Relaxed structures: R-3m Pt2Te3(0001) on Fm-3m Cu(111)

3 cells of Pt2Te3(0001) on 7 of Cu(111), with [10-10] along [2-31]; the film is strained by −3.9% and −3.9% in the plane and +6.4% along its normal. The learned potential PET-MAD placed the film on the substrate, for up to three pairs of terminations. DFT then relaxed up to 6 Å on each side of the interface, with the rest of the substrate held and the rest of the film rigid, and the same atoms of each slab alone.

The interface (42 Cu, 12 Pt and 18 Te atoms), relaxed in r2SCAN+rVV10:
72
Lattice="-1.262 6.5574 0 -5.0479 -4.3716 0 0 0 43.2" pbc="T T F"
Cu -5.047 -1.462 7.512
Cu -2.523 -1.462 7.512
Cu -3.785 0.724 7.512
Cu -1.261 0.724 7.512
Cu -5.047 2.91 7.512
Cu -2.523 2.91 7.512
Cu -1.261 5.095 7.512
Cu -5.048 -2.92 9.54
Cu -3.786 -0.734 9.54
Cu -1.262 -0.734 9.54
Cu -5.048 1.452 9.54
Cu -2.524 1.452 9.54
Cu -3.786 3.638 9.54
Cu -1.262 3.638 9.54
Cu -3.781 -2.184 11.572
Cu -5.043 0.002 11.572
Cu -2.519 0.002 11.572
Cu -6.305 2.188 11.572
Cu -3.781 2.188 11.572
Cu -1.257 2.188 11.572
Cu -2.519 4.374 11.572
Cu -5.046 -1.457 13.63
Cu -2.525 -1.455 13.629
Cu -3.786 0.727 13.619
Cu -1.257 0.731 13.62
Cu -5.045 2.918 13.629
Cu -2.524 2.918 13.62
Cu -1.26 5.102 13.631
Cu -5.041 -2.925 15.684
Cu -3.78 -0.728 15.684
Cu -1.255 -0.727 15.672
Cu -5.033 1.451 15.669
Cu -2.515 1.451 15.65
Cu -3.769 3.638 15.683
Cu -1.257 3.634 15.671
Cu -3.772 -2.19 17.696
Cu -5.048 -0.011 17.715
Cu -2.505 -0.001 17.714
Cu -6.282 2.176 17.715
Cu -3.775 2.176 17.713
Cu -1.254 2.189 17.713
Cu -2.511 4.384 17.717
Te -2.502 1.458 20.056
Te -1.239 5.1 20.069
Te -3.764 -2.184 20.198
Pt -4.187 0.01 21.625
Pt -0.407 0.726 21.623
Pt -2.919 3.641 21.625
Te -2.084 -0.724 23.076
Te -4.607 2.188 23.077
Te -0.824 2.913 23.076
Te -3.742 -2.195 25.823
Te -2.48 1.448 25.823
Te -1.218 5.091 25.823
Pt -4.163 -0.01 27.142
Pt -0.377 0.719 27.142
Pt -2.901 3.633 27.142
Pt -2.059 -0.739 28.674
Pt -4.583 2.175 28.674
Pt -0.797 2.904 28.674
Te -3.742 -2.196 29.991
Te -2.48 1.447 29.991
Te -1.218 5.09 29.991
Te -4.154 -0.009 32.805
Te -0.368 0.719 32.805
Te -2.892 3.634 32.805
Pt -2.05 -0.738 34.269
Pt -4.574 2.176 34.269
Pt -0.788 2.905 34.269
Te -3.733 -2.194 35.764
Te -2.471 1.449 35.764
Te -1.209 5.092 35.764

The strained slab of R-3m Pt2Te3(0001) alone (12 Pt and 18 Te atoms), relaxed in r2SCAN+rVV10:
30
Lattice="-1.262 6.5574 0 -5.0479 -4.3716 0 0 0 28.8" pbc="T T F"
Te -3.768 -2.184 6.602
Te -2.506 1.459 6.602
Te -1.244 5.102 6.602
Pt -4.189 0.002 8.073
Pt -0.403 0.731 8.073
Pt -2.927 3.645 8.073
Te -2.086 -0.727 9.519
Te -4.61 2.188 9.519
Te -0.824 2.916 9.519
Te -3.757 -2.179 12.316
Te -2.495 1.464 12.316
Te -1.233 5.107 12.316
Pt -4.177 0.006 13.635
Pt -0.392 0.735 13.635
Pt -2.915 3.649 13.635
Pt -2.074 -0.723 15.167
Pt -4.598 2.192 15.167
Pt -0.812 2.92 15.167
Te -3.756 -2.18 16.484
Te -2.494 1.463 16.484
Te -1.233 5.106 16.484
Te -4.168 0.007 19.297
Te -0.382 0.735 19.297
Te -2.906 3.65 19.297
Pt -2.065 -0.722 20.762
Pt -4.589 2.193 20.762
Pt -0.803 2.921 20.762
Te -3.747 -2.178 22.257
Te -2.485 1.465 22.257
Te -1.223 5.108 22.257
